Relaxed structures from a DFT study of the gas-phase ligand exchange AlH(CH3)2 + Al(C2H5)3 → Al(C2H5)(CH3)2 + AlH(C2H5)2

They can include metastable forms and fragments. Learned potentials proposed many of the starting structures.

A free molecule (1 Al, 4 C and 11 H atoms, singlet), relaxed in ωB97X-D3(BJ):
16
pbc="F F F"
Al 0.373 0.517 -0.087
C -0.786 -0.472 1.146
H -0.205 -0.694 2.063
H -1.583 0.214 1.495
C -1.403 -1.761 0.583
H -0.626 -2.477 0.266
H -2.045 -2.283 1.313
H -2.021 -1.559 -0.307
C 0.659 -0.189 -1.889
H 1.122 -1.192 -1.849
H 1.302 0.448 -2.518
H -0.301 -0.323 -2.419
C 1.235 2.18 0.476
H 2.335 2.091 0.416
H 0.963 3.014 -0.195
H 0.982 2.483 1.505

A free molecule (1 Al, 4 C and 11 H atoms, singlet), relaxed in ωB97X-D3(BJ):
16
pbc="F F F"
Al -0.504 -0.92 -0.01
C -0.657 -0.407 -1.892
H -1.73 -0.405 -2.166
H -0.224 -1.219 -2.507
C -0.01 0.939 -2.255
H -0.456 1.771 -1.685
H -0.116 1.187 -3.325
H 1.068 0.946 -2.026
C 0.423 0.241 1.265
H -0.054 1.24 1.224
H 1.445 0.418 0.879
C 0.479 -0.266 2.714
H 0.987 -1.242 2.782
H -0.531 -0.41 3.132
H 1.014 0.427 3.386
H -1.134 -2.299 0.486

The products' complex (2 Al, 8 C and 22 H atoms, singlet), relaxed in ωB97X-D3(BJ):
32
pbc="F F F"
Al -0.728 -1.159 0.848
C 1.181 -0.622 0.073
H 1.639 -0.187 -0.836
H 1.187 -1.698 -0.184
H 1.894 -0.488 0.899
C -0.399 -1.791 2.664
H 0.176 -2.733 2.662
H -1.342 -1.994 3.2
H 0.169 -1.059 3.262
H -1.291 0.481 0.916
Al 0.001 1.15 -0.014
C -0.655 1.46 -1.834
H -1.244 2.396 -1.834
H -1.37 0.666 -2.115
C 0.46 1.555 -2.889
H 0.075 1.79 -3.896
H 1.018 0.607 -2.98
H 1.198 2.337 -2.638
C 0.952 2.457 1.09
H 0.403 3.415 1.043
H 1.934 2.67 0.626
C 1.144 2.037 2.555
H 0.178 1.847 3.051
H 1.671 2.802 3.152
H 1.73 1.107 2.641
C -1.781 -2.095 -0.522
H -2.268 -2.971 -0.055
H -2.612 -1.438 -0.836
C -0.992 -2.546 -1.763
H -1.629 -3.049 -2.511
H -0.511 -1.693 -2.271
H -0.189 -3.256 -1.502

An intermediate (2 Al, 8 C and 22 H atoms, singlet), relaxed in ωB97X-D3(BJ):
32
pbc="F F F"
Al 0.085 0.882 1.46
C 1.851 1.635 1.807
H 2.192 1.377 2.825
H 1.845 2.737 1.744
H 2.616 1.268 1.103
C -1.46 1.136 2.628
H -1.314 0.629 3.598
H -1.622 2.205 2.851
H -2.393 0.744 2.194
H 0.249 -0.805 1.149
Al -0.019 -0.708 -0.56
C -1.656 -1.713 -0.945
H -1.915 -1.567 -2.011
H -1.431 -2.792 -0.854
C -2.858 -1.355 -0.059
H -3.765 -1.928 -0.317
H -3.124 -0.287 -0.139
H -2.646 -1.547 1.005
C -0.437 1.39 -0.571
H -0.937 2.143 0.075
H -1.309 1.096 -1.187
C 0.601 2.117 -1.442
H 0.97 1.475 -2.256
H 0.183 3.026 -1.905
H 1.48 2.416 -0.852
C 1.702 -1.076 -1.42
H 1.624 -0.915 -2.511
H 2.464 -0.358 -1.068
C 2.167 -2.516 -1.144
H 3.133 -2.752 -1.622
H 2.29 -2.702 -0.063
H 1.437 -3.256 -1.512

The reactants' complex (2 Al, 8 C and 22 H atoms, singlet), relaxed in ωB97X-D3(BJ):
32
pbc="F F F"
Al 1.965 0.22 -0.833
C 3.112 1.771 -0.532
H 2.579 2.615 -0.062
H 3.518 2.134 -1.493
H 3.979 1.53 0.107
C 0.241 0.997 -1.794
H 0.113 2.047 -1.49
H 0.912 0.986 -2.673
H -0.716 0.669 -2.243
H 2.468 -1.044 -1.659
Al -0.452 -0.261 -0.227
C -0.926 -2.019 -0.952
H -0.073 -2.446 -1.51
H -1.105 -2.717 -0.112
C -2.174 -1.973 -1.849
H -2.455 -2.964 -2.246
H -2.028 -1.315 -2.723
H -3.052 -1.585 -1.304
C 1.261 -0.48 1.049
H 2.193 -1.078 0.986
H 0.569 -1.282 1.383
C 1.393 0.566 2.169
H 0.48 1.172 2.265
H 1.583 0.096 3.147
H 2.221 1.261 1.971
C -1.784 0.794 0.742
H -1.395 1.781 1.05
H -2.607 1.015 0.036
C -2.345 0.035 1.956
H -3.147 0.587 2.476
H -2.765 -0.941 1.661
H -1.562 -0.171 2.707
